Relaxed surfaces of CeFe6Ga6 (Immm)

Miller indices refer to the conventional cell with roughly a = 5.0 Å, b = 8.6 Å, c = 8.7 Å. A slab's termination, or an adsorbate's site, needn't be the most stable one. Unless it was free, the lattice is the bulk crystal's, which may come from another functional.

A (010) slab (2 Ce, 12 Fe and 12 Ga atoms, net moment 21.8 μB), relaxed in RPBE with the first 12 atoms held:
26
Lattice="5.0797 0 0 0 8.7705 0 0 0 22.8359" pbc="T T F"
Ce 0 0 10.716
Ga 2.54 1.675 10.716
Ga 0 3.042 10.716
Ga 0 5.729 10.716
Ga 2.54 7.096 10.716
Ga 2.54 4.385 12.12
Fe 2.54 0 12.801
Fe 1.27 2.193 12.881
Fe 3.81 2.193 12.881
Fe 1.27 6.578 12.881
Fe 3.81 6.578 12.881
Fe 0 4.385 12.961
Ga 0 0 7.752
Ga 2.54 4.385 8.336
Fe 1.235 2.154 8.603
Fe 3.845 2.154 8.603
Fe 0 4.385 8.567
Fe 1.235 6.617 8.603
Fe 3.845 6.617 8.603
Fe 2.54 0 8.675
Ga 0 0 13.639
Ga 2.54 1.315 15.041
Ga 2.54 7.456 15.041
Ga 0 2.66 15.062
Ga 0 6.111 15.062
Ce 2.54 4.385 15.151

A (010) slab (2 Ce, 12 Fe and 12 Ga atoms, net moment 21.4 μB), relaxed in RPBE with the first 13 atoms held:
26
Lattice="5.0797 0 0 0 8.7705 0 0 0 22.8359" pbc="T T F"
Ga 0 0 6.502
Ga 2.54 4.385 7.086
Fe 0 4.385 7.317
Fe 2.54 0 7.425
Fe 1.235 2.154 7.353
Fe 3.845 2.154 7.353
Fe 1.235 6.617 7.353
Fe 3.845 6.617 7.353
Ce 0 0 9.466
Ga 2.54 1.675 9.466
Ga 0 3.042 9.466
Ga 0 5.729 9.466
Ga 2.54 7.096 9.466
Ga 2.54 4.385 11.154
Fe 2.54 0 11.495
Fe 1.268 2.192 11.604
Fe 3.812 2.192 11.604
Fe 1.268 6.578 11.604
Fe 3.812 6.578 11.604
Fe 0 4.385 11.704
Ga 0 0 12.378
Ga 2.54 1.321 13.749
Ga 2.54 7.449 13.749
Ga 0 2.681 13.783
Ga 0 6.09 13.783
Ce 2.54 4.385 14.151

A (010) slab (2 Ce, 12 Fe and 12 Ga atoms, net moment 21.8 μB), relaxed in RPBE with the first 13 atoms held:
26
Lattice="5.0797 0 0 0 8.7705 0 0 0 22.8359" pbc="T T F"
Ce 2.54 4.385 6.435
Ga 2.54 1.315 6.545
Ga 0 2.66 6.524
Ga 0 6.111 6.524
Ga 2.54 7.456 6.545
Ga 0 0 7.947
Fe 0 4.385 8.625
Fe 1.27 2.193 8.705
Fe 3.81 2.193 8.705
Fe 1.27 6.578 8.705
Fe 3.81 6.578 8.705
Fe 2.54 0 8.785
Ga 2.54 4.385 9.466
Ga 0 3.058 10.836
Ga 0 5.712 10.836
Ce 0 0 10.926
Ga 2.54 1.714 10.85
Ga 2.54 7.057 10.85
Fe 2.54 0 12.899
Fe 1.23 2.154 12.972
Fe 3.849 2.154 12.972
Fe 0 4.385 13
Fe 1.23 6.617 12.972
Fe 3.849 6.617 12.972
Ga 2.54 4.385 13.236
Ga 0 0 13.863

A (010) slab with O added as an adsorbate (4 Ce, 24 Fe, 24 Ga and 1 O atoms, net moment 42.9 μB), relaxed in RPBE with the first 26 atoms held:
53
Lattice="5.0797 8.7705 0 -5.0797 8.7705 0 0 0 22.8359" pbc="T T F"
Ga 0 0 6.502
Ga 0 8.77 6.502
Ga -2.54 4.385 7.086
Ga 2.54 4.385 7.086
Fe 0 4.385 7.317
Fe 0 13.156 7.317
Fe -1.235 2.154 7.353
Fe 1.235 2.154 7.353
Fe -1.235 6.617 7.353
Fe 1.235 6.617 7.353
Fe -2.54 8.77 7.425
Fe 2.54 8.77 7.425
Fe -1.235 10.924 7.353
Fe 1.235 10.924 7.353
Fe -1.235 15.387 7.353
Fe 1.235 15.387 7.353
Ce 0 0 9.466
Ga 0 3.042 9.466
Ga 0 5.729 9.466
Ga -2.54 7.096 9.466
Ga 2.54 7.096 9.466
Ce 0 8.77 9.466
Ga -2.54 10.445 9.466
Ga 2.54 10.445 9.466
Ga 0 11.812 9.466
Ga 0 14.499 9.466
Ga -2.536 13.155 11.38
Ga 2.536 13.155 11.379
Fe -2.54 8.771 11.491
Fe 2.54 8.771 11.491
Fe -1.274 6.588 11.577
Fe 1.273 6.588 11.577
Fe -3.808 10.954 11.581
Fe -1.266 10.967 11.605
Fe 1.266 10.967 11.605
Fe 3.808 10.954 11.581
Fe 0 13.155 11.636
Fe -1.267 15.342 11.604
Fe 1.267 15.342 11.604
Fe 0 4.388 11.832
Ga 0 8.88 12.371
Ga 0 17.424 12.371
Ga 0 2.139 13.733
Ga -0.001 6.616 13.726
Ga -2.624 7.43 13.753
Ga 2.623 7.43 13.753
Ga -2.458 10.106 13.754
Ga 2.457 10.106 13.754
Ga 0 11.71 13.784
Ga 0 14.596 13.785
Ce -1.899 4.384 14.53
Ce 1.899 4.385 14.532
O 0 4.355 15.534

A (010) slab with O added as an adsorbate (4 Ce, 24 Fe, 24 Ga and 1 O atoms, net moment 42.6 μB), relaxed in RPBE with the first 26 atoms held:
53
Lattice="5.0797 8.7705 0 -5.0797 8.7705 0 0 0 22.8359" pbc="T T F"
Ce -2.54 4.385 6.435
Ce 2.54 4.385 6.435
Ga 0 2.66 6.524
Ga 0 6.111 6.524
Ga -2.54 7.456 6.545
Ga 2.54 7.456 6.545
Ga -2.54 10.085 6.545
Ga 2.54 10.085 6.545
Ga 0 11.43 6.524
Ga 0 14.881 6.524
Ga 0 0 7.947
Ga 0 8.77 7.947
Fe 0 4.385 8.625
Fe 0 13.156 8.625
Fe -1.27 2.193 8.705
Fe 1.27 2.193 8.705
Fe -3.81 6.578 8.705
Fe -1.27 6.578 8.705
Fe 1.27 6.578 8.705
Fe 3.81 6.578 8.705
Fe -1.27 10.963 8.705
Fe 1.27 10.963 8.705
Fe -2.54 8.77 8.785
Fe 2.54 8.77 8.785
Ga -2.54 4.385 9.466
Ga 2.54 4.385 9.466
Ga 0 5.705 10.844
Ga -2.535 7.068 10.842
Ga 2.535 7.068 10.842
Ga 0 11.816 10.829
Ga 0 14.478 10.821
Ga 0 3.056 10.858
Ce 0 8.769 10.919
Ga -2.552 10.48 10.855
Ga 2.552 10.48 10.855
Ce 0 17.532 10.922
Fe -2.547 8.766 12.904
Fe 2.547 8.766 12.904
Fe -1.235 15.367 12.947
Fe 1.235 15.367 12.947
Fe 0 4.39 13.039
Fe -1.23 6.61 12.966
Fe 1.23 6.61 12.966
Fe -3.812 10.903 13.012
Fe -1.24 10.908 12.969
Fe 1.24 10.908 12.97
Fe 3.812 10.903 13.012
Fe 0 13.138 12.983
Ga -2.503 13.175 13.105
Ga 2.503 13.175 13.105
Ga 0 8.76 13.86
Ga 0 17.406 13.864
O 0 2.914 14.186

A (010) slab (4 Ce, 24 Fe and 24 Ga atoms, net moment 42.4 μB), relaxed in RPBE with the first 26 atoms held:
52
Lattice="5.0797 8.7705 0 -5.0797 8.7705 0 0 0 22.8359" pbc="T T F"
Ga 0 0 6.502
Ga 0 8.77 6.502
Ga -2.54 4.385 7.086
Ga 2.54 4.385 7.086
Fe 0 4.385 7.317
Fe 0 13.156 7.317
Fe -1.235 2.154 7.353
Fe 1.235 2.154 7.353
Fe -1.235 6.617 7.353
Fe 1.235 6.617 7.353
Fe -2.54 8.77 7.425
Fe 2.54 8.77 7.425
Fe -1.235 10.924 7.353
Fe 1.235 10.924 7.353
Fe -1.235 15.387 7.353
Fe 1.235 15.387 7.353
Ce 0 0 9.466
Ga 0 3.042 9.466
Ga 0 5.729 9.466
Ga -2.54 7.096 9.466
Ga 2.54 7.096 9.466
Ce 0 8.77 9.466
Ga -2.54 10.445 9.466
Ga 2.54 10.445 9.466
Ga 0 11.812 9.466
Ga 0 14.499 9.466
Ga -2.541 4.385 11.148
Ga 2.541 4.385 11.149
Fe -2.54 8.771 11.492
Fe 2.54 8.771 11.492
Fe -1.268 2.192 11.602
Fe 1.268 2.192 11.602
Fe -1.268 6.579 11.602
Fe 1.268 6.578 11.602
Fe -1.269 10.964 11.604
Fe 1.269 10.964 11.603
Fe -1.269 15.348 11.604
Fe 1.268 15.347 11.604
Fe 0 4.385 11.7
Fe 0 13.156 11.708
Ga 0 0.001 12.377
Ga 0 8.77 12.377
Ga -2.539 7.451 13.747
Ga 2.538 7.451 13.747
Ga -2.542 10.091 13.747
Ga 2.541 10.091 13.747
Ga 0 2.687 13.779
Ga -0.001 6.083 13.779
Ga 0 11.44 13.783
Ga 0 14.871 13.782
Ce -2.53 13.157 14.144
Ce 2.53 13.156 14.142
